Relaxed structures: P3221 SiO2(10-10) on P2/c Lu2WO6(101)

3 cells of SiO2(10-10) on 1 of Lu2WO6(101), with [0001] along [010]; the film is strained by +1.8% and −3.2% in the plane and +0.8% along its normal. The learned potential PET-MAD placed the film on the substrate, for up to three pairs of terminations. DFT then relaxed up to 6 Å on each side of the interface, with the rest of the substrate held and the rest of the film rigid, and the same atoms of each slab alone.

The strained slab of P3221 SiO2(10-10) alone (90 O and 45 Si atoms), relaxed in r2SCAN+rVV10:
135
Lattice="5.2086 0 0 0 14.8851 0 0 0 34.56" pbc="T T F"
O 4.99 8.154 6.585
O 0.216 2.769 6.808
O 0.568 12.315 7.167
Si 4.542 2.966 8.012
Si 4.367 8.107 7.952
Si 4.683 12.714 8.125
O 3.292 2.087 8.496
O 3.254 7.083 8.502
O 3.333 11.939 8.494
O 4.822 4.031 9.206
O 4.796 9 9.237
O 4.826 13.919 9.21
O 1.992 5.114 9.647
O 1.976 0.161 9.653
O 1.976 10.05 9.665
Si 2.638 1.605 9.89
Si 2.628 6.57 9.898
Si 2.635 11.501 9.881
Si 0.875 4.112 10.225
Si 0.853 9.053 10.245
Si 0.881 14.025 10.23
O 1.497 2.634 10.387
O 1.465 7.572 10.399
O 1.514 12.549 10.385
O 3.781 1.522 11.032
O 3.769 6.495 11.039
O 3.776 11.434 11.03
O 0.342 4.637 11.653
O 0.343 9.58 11.68
O 0.343 14.543 11.661
Si 4.353 0.591 12.217
Si 4.348 5.56 12.216
Si 4.348 10.514 12.222
O 3.184 4.593 12.78
O 3.179 9.555 12.781
O 3.183 14.517 12.781
O 4.909 1.533 13.4
O 4.909 6.495 13.4
O 4.909 11.457 13.4
O 2.031 2.564 13.961
O 2.031 7.526 13.961
O 2.031 12.488 13.961
Si 2.608 4.051 14.185
Si 2.608 9.013 14.185
Si 2.608 13.974 14.185
Si 0.879 1.57 14.504
Si 0.879 6.532 14.504
Si 0.879 11.494 14.504
O 1.459 0.085 14.73
O 1.459 5.047 14.73
O 1.459 10.008 14.73
O 3.785 4.013 15.29
O 3.785 8.975 15.29
O 3.785 13.937 15.29
O 0.313 2.122 15.907
O 0.313 7.084 15.907
O 0.313 12.045 15.907
Si 4.348 3.076 16.471
Si 4.348 8.038 16.471
Si 4.348 12.999 16.471
O 3.174 2.123 17.036
O 3.174 7.085 17.036
O 3.174 12.046 17.036
O 4.909 4.014 17.654
O 4.909 8.976 17.654
O 4.909 13.938 17.654
O 2.031 0.083 18.214
O 2.031 5.045 18.214
O 2.031 10.007 18.214
Si 2.608 1.57 18.439
Si 2.608 6.532 18.439
Si 2.608 11.493 18.439
Si 0.879 4.051 18.757
Si 0.879 9.013 18.757
Si 0.879 13.975 18.757
O 1.459 2.566 18.983
O 1.459 7.527 18.983
O 1.459 12.489 18.983
O 3.785 1.532 19.544
O 3.785 6.494 19.544
O 3.785 11.456 19.544
O 0.313 4.603 20.161
O 0.313 9.564 20.161
O 0.313 14.526 20.161
Si 4.348 0.595 20.725
Si 4.348 5.557 20.725
Si 4.348 10.518 20.725
O 3.174 4.604 21.29
O 3.174 9.566 21.29
O 3.174 14.527 21.29
O 4.909 1.533 21.907
O 4.909 6.495 21.907
O 4.909 11.457 21.907
O 2.031 2.564 22.468
O 2.031 7.526 22.468
O 2.031 12.488 22.468
Si 2.608 4.051 22.692
Si 2.608 9.013 22.692
Si 2.608 13.974 22.692
Si 0.87 1.566 23.013
Si 0.87 6.527 23.013
Si 0.87 11.489 23.013
O 1.469 0.087 23.258
O 1.469 5.048 23.258
O 1.469 10.01 23.258
O 3.832 4.052 23.756
O 3.832 9.014 23.756
O 3.832 13.975 23.756
O 0.23 2.064 24.404
O 0.23 7.026 24.404
O 0.23 11.987 24.404
Si 4.368 3.126 24.965
Si 4.368 8.088 24.965
Si 4.368 13.049 24.965
O 3.079 2.496 25.677
O 3.079 7.458 25.677
O 3.079 12.42 25.677
O 5.159 4.064 26.044
O 5.159 9.025 26.044
O 5.159 13.987 26.044
O 1.703 0.802 26.987
Si 1.122 4.333 27.049
O 1.703 5.764 26.987
Si 1.122 9.295 27.049
O 1.703 10.726 26.987
Si 1.122 14.256 27.049
Si 2.874 1.952 27.247
Si 2.874 6.913 27.247
Si 2.874 11.875 27.247
O 1.887 3.213 27.836
O 1.887 8.175 27.836
O 1.887 13.137 27.836
O 4.151 1.519 27.977
O 4.151 6.481 27.977
O 4.151 11.443 27.977
